Relaxed structures: P213 FeSi(100) on P42/mnm GeO2(100)

2 cells of FeSi(100) on 3 of GeO2(100), with [010] along [010]; the film is strained by +0.0% and −1.9% in the plane and +1.0% along its normal. The learned potential PET-MAD placed the film on the substrate, for up to three pairs of terminations. DFT then relaxed up to 6 Å on each side of the interface, with the rest of the substrate held and the rest of the film rigid, and the same atoms of each slab alone.

The interface (44 Fe, 24 Ge, 48 O and 44 Si atoms), relaxed in r2SCAN+rVV10:
160
Lattice="0 4.3996 0 -8.6258 0 0 0 0 56" pbc="T T F"
O -5.751 1.603 7.21
O -2.876 1.603 7.21
O -0.001 1.603 7.21
Ge -7.189 2.125 8.182
Ge -4.314 2.125 8.182
Ge -1.438 2.125 8.182
O -5.75 3.203 8.953
O -2.875 3.203 8.953
O 0 3.203 8.953
O -7.188 0.923 9.566
O -4.313 0.923 9.566
O -1.438 0.923 9.566
Ge -5.75 0.002 10.38
Ge -2.875 0.002 10.38
Ge 0 0.002 10.38
O -7.188 3.545 11.225
O -4.312 3.545 11.225
O -1.437 3.545 11.225
O -5.751 1.345 11.732
O -2.875 1.345 11.732
O 0 1.345 11.732
Ge -7.188 2.2 12.583
Ge -4.313 2.2 12.583
Ge -1.438 2.2 12.583
O -5.751 3.055 13.439
O -2.875 3.055 13.439
O 0 3.055 13.439
O -7.188 0.856 13.927
O -4.313 0.856 13.927
O -1.438 0.856 13.927
Ge -5.751 0 14.783
Ge -2.875 0 14.783
Ge 0 0 14.783
O -7.188 3.544 15.639
O -4.313 3.544 15.639
O -1.438 3.544 15.639
O -5.751 1.344 16.127
O -2.875 1.344 16.127
O 0 1.344 16.127
Ge -7.188 2.2 16.983
Ge -4.313 2.2 16.983
Ge -1.438 2.2 16.983
O -5.751 3.055 17.839
O -2.875 3.055 17.839
O 0 3.055 17.839
O -7.188 0.856 18.327
O -4.313 0.856 18.327
O -1.438 0.856 18.327
Ge -5.751 0 19.183
Ge -2.875 0 19.183
Ge 0 0 19.183
O -7.184 3.538 20.019
O -4.305 3.544 20.036
O -1.452 3.546 20.04
O -8.621 1.353 20.502
O -2.892 1.354 20.536
O -5.742 1.319 20.563
Ge -7.203 2.199 21.375
Ge -4.309 2.215 21.379
Ge -1.431 2.2 21.385
O -8.621 3.106 22.178
O -5.751 3.098 22.17
O -2.889 3.025 22.312
O -1.435 0.804 22.634
O -4.311 0.845 22.826
O -7.23 0.951 22.787
Ge -5.817 4.389 23.505
Ge -2.835 0.042 23.609
Ge -0.051 4.31 23.66
O -7.191 3.53 24.411
O -0.987 2.766 24.462
O -4.755 3.069 24.587
Fe -1.632 4.248 25.643
Si -5.014 1.946 25.833
Fe -5.952 4.219 25.825
Si -0.767 1.93 25.869
Si -8.04 0.001 26.717
Si -3.68 4.375 26.669
Fe -7.149 2.062 26.825
Fe -2.862 2.066 26.855
Fe -4.982 3.043 27.97
Fe -0.677 3.048 27.951
Si -1.573 0.748 28.098
Si -5.866 0.756 28.099
Si -7.231 2.955 28.898
Si -2.921 2.95 28.914
Fe -8.114 0.848 29.004
Fe -3.794 0.841 29.012
Fe -5.955 4.247 30.212
Fe -1.637 4.244 30.214
Si -5.075 2.146 30.302
Si -0.761 2.146 30.303
Si -8.028 4.346 31.109
Si -3.715 4.346 31.109
Fe -7.145 2.048 31.209
Fe -2.832 2.048 31.209
Fe -4.99 3.046 32.426
Fe -0.677 3.046 32.426
Si -5.872 0.752 32.525
Si -1.559 0.752 32.525
Si -7.229 2.95 33.331
Si -2.916 2.95 33.331
Fe -8.11 0.849 33.428
Fe -3.797 0.849 33.428
Fe -5.952 4.248 34.646
Fe -1.639 4.248 34.646
Si -5.068 2.143 34.747
Si -0.755 2.143 34.747
Si -8.028 4.346 35.551
Si -3.715 4.346 35.551
Fe -7.145 2.048 35.651
Fe -2.832 2.048 35.651
Fe -4.99 3.046 36.868
Fe -0.677 3.046 36.868
Si -5.872 0.752 36.967
Si -1.559 0.752 36.967
Si -7.229 2.95 37.773
Si -2.916 2.95 37.773
Fe -8.11 0.849 37.87
Fe -3.797 0.849 37.87
Fe -5.952 4.248 39.089
Fe -1.639 4.248 39.089
Si -5.068 2.143 39.189
Si -0.755 2.143 39.189
Si -8.028 4.346 39.994
Si -3.715 4.346 39.994
Fe -7.145 2.048 40.093
Fe -2.832 2.048 40.093
Fe -4.99 3.046 41.31
Fe -0.677 3.046 41.31
Si -5.872 0.752 41.41
Si -1.559 0.752 41.41
Si -7.229 2.95 42.215
Si -2.916 2.95 42.215
Fe -8.11 0.849 42.312
Fe -3.797 0.849 42.312
Fe -5.952 4.248 43.531
Fe -1.639 4.248 43.531
Si -5.068 2.143 43.632
Si -0.755 2.143 43.632
Si -8.028 4.339 44.426
Si -3.715 4.339 44.426
Fe -7.149 2.051 44.526
Fe -2.836 2.051 44.526
Fe -4.992 3.039 45.737
Fe -0.679 3.039 45.737
Si -5.872 0.747 45.825
Si -1.559 0.747 45.825
Fe -8.111 0.83 46.699
Fe -3.798 0.83 46.699
Si -7.225 2.951 46.664
Si -2.912 2.951 46.664
Fe -5.916 4.289 47.931
Fe -1.603 4.289 47.931
Si -5.069 2.151 48.129
Si -0.756 2.151 48.129
Fe -7.22 2.041 48.801
Fe -2.907 2.041 48.801
Si -8.033 4.247 48.832
Si -3.72 4.247 48.832

The strained slab of P213 FeSi(100) alone (44 Fe and 44 Si atoms), relaxed in r2SCAN+rVV10:
88
Lattice="0 4.3996 0 -8.6258 0 0 0 0 36" pbc="T T F"
Si -5.146 2.166 6.52
Si -0.833 2.166 6.52
Fe -5.941 4.349 6.545
Fe -1.629 4.349 6.545
Si -8.088 4.393 7.246
Si -3.775 4.393 7.246
Fe -7.242 2.124 7.426
Fe -2.929 2.124 7.426
Si -5.92 0.824 8.704
Si -1.607 0.824 8.704
Fe -5.04 3.1 8.662
Fe -0.727 3.1 8.662
Si -7.276 3.009 9.529
Si -2.963 3.009 9.529
Fe -8.161 0.905 9.632
Fe -3.848 0.905 9.632
Fe -6.01 4.312 10.847
Fe -1.697 4.312 10.847
Si -5.131 2.203 10.932
Si -0.818 2.203 10.932
Si -8.086 0.008 11.739
Si -3.773 0.008 11.739
Fe -7.203 2.11 11.839
Fe -2.89 2.11 11.839
Fe -5.048 3.108 13.056
Fe -0.736 3.108 13.056
Si -5.931 0.814 13.155
Si -1.618 0.814 13.155
Si -7.287 3.012 13.961
Si -2.974 3.012 13.961
Fe -8.168 0.911 14.058
Fe -3.856 0.911 14.058
Fe -6.011 4.31 15.277
Fe -1.698 4.31 15.277
Si -5.127 2.205 15.377
Si -0.814 2.205 15.377
Si -8.086 0.008 16.182
Si -3.773 0.008 16.182
Fe -7.203 2.11 16.281
Fe -2.89 2.11 16.281
Fe -5.048 3.108 17.498
Fe -0.736 3.108 17.498
Si -5.931 0.814 17.598
Si -1.618 0.814 17.598
Si -7.287 3.012 18.403
Si -2.974 3.012 18.403
Fe -8.168 0.911 18.5
Fe -3.856 0.911 18.5
Fe -6.011 4.31 19.719
Fe -1.698 4.31 19.719
Si -5.127 2.205 19.82
Si -0.814 2.205 19.82
Si -8.086 0.008 20.624
Si -3.773 0.008 20.624
Fe -7.203 2.11 20.724
Fe -2.89 2.11 20.724
Fe -5.048 3.108 21.941
Fe -0.736 3.108 21.941
Si -5.931 0.814 22.04
Si -1.618 0.814 22.04
Si -7.287 3.012 22.845
Si -2.974 3.012 22.845
Fe -8.168 0.911 22.943
Fe -3.856 0.911 22.943
Fe -6.011 4.31 24.161
Fe -1.698 4.31 24.161
Si -5.127 2.205 24.262
Si -0.814 2.205 24.262
Si -8.086 0.002 25.056
Si -3.773 0.002 25.056
Fe -7.207 2.113 25.157
Fe -2.894 2.113 25.157
Fe -5.05 3.101 26.367
Fe -0.737 3.101 26.367
Si -5.93 0.809 26.455
Si -1.617 0.809 26.455
Fe -8.169 0.892 27.329
Fe -3.857 0.892 27.329
Si -7.283 3.013 27.294
Si -2.97 3.013 27.294
Fe -5.974 4.351 28.561
Fe -1.661 4.351 28.561
Si -5.128 2.213 28.759
Si -0.815 2.213 28.759
Fe -7.278 2.103 29.431
Fe -2.965 2.103 29.431
Si -8.091 4.309 29.462
Si -3.778 4.309 29.462
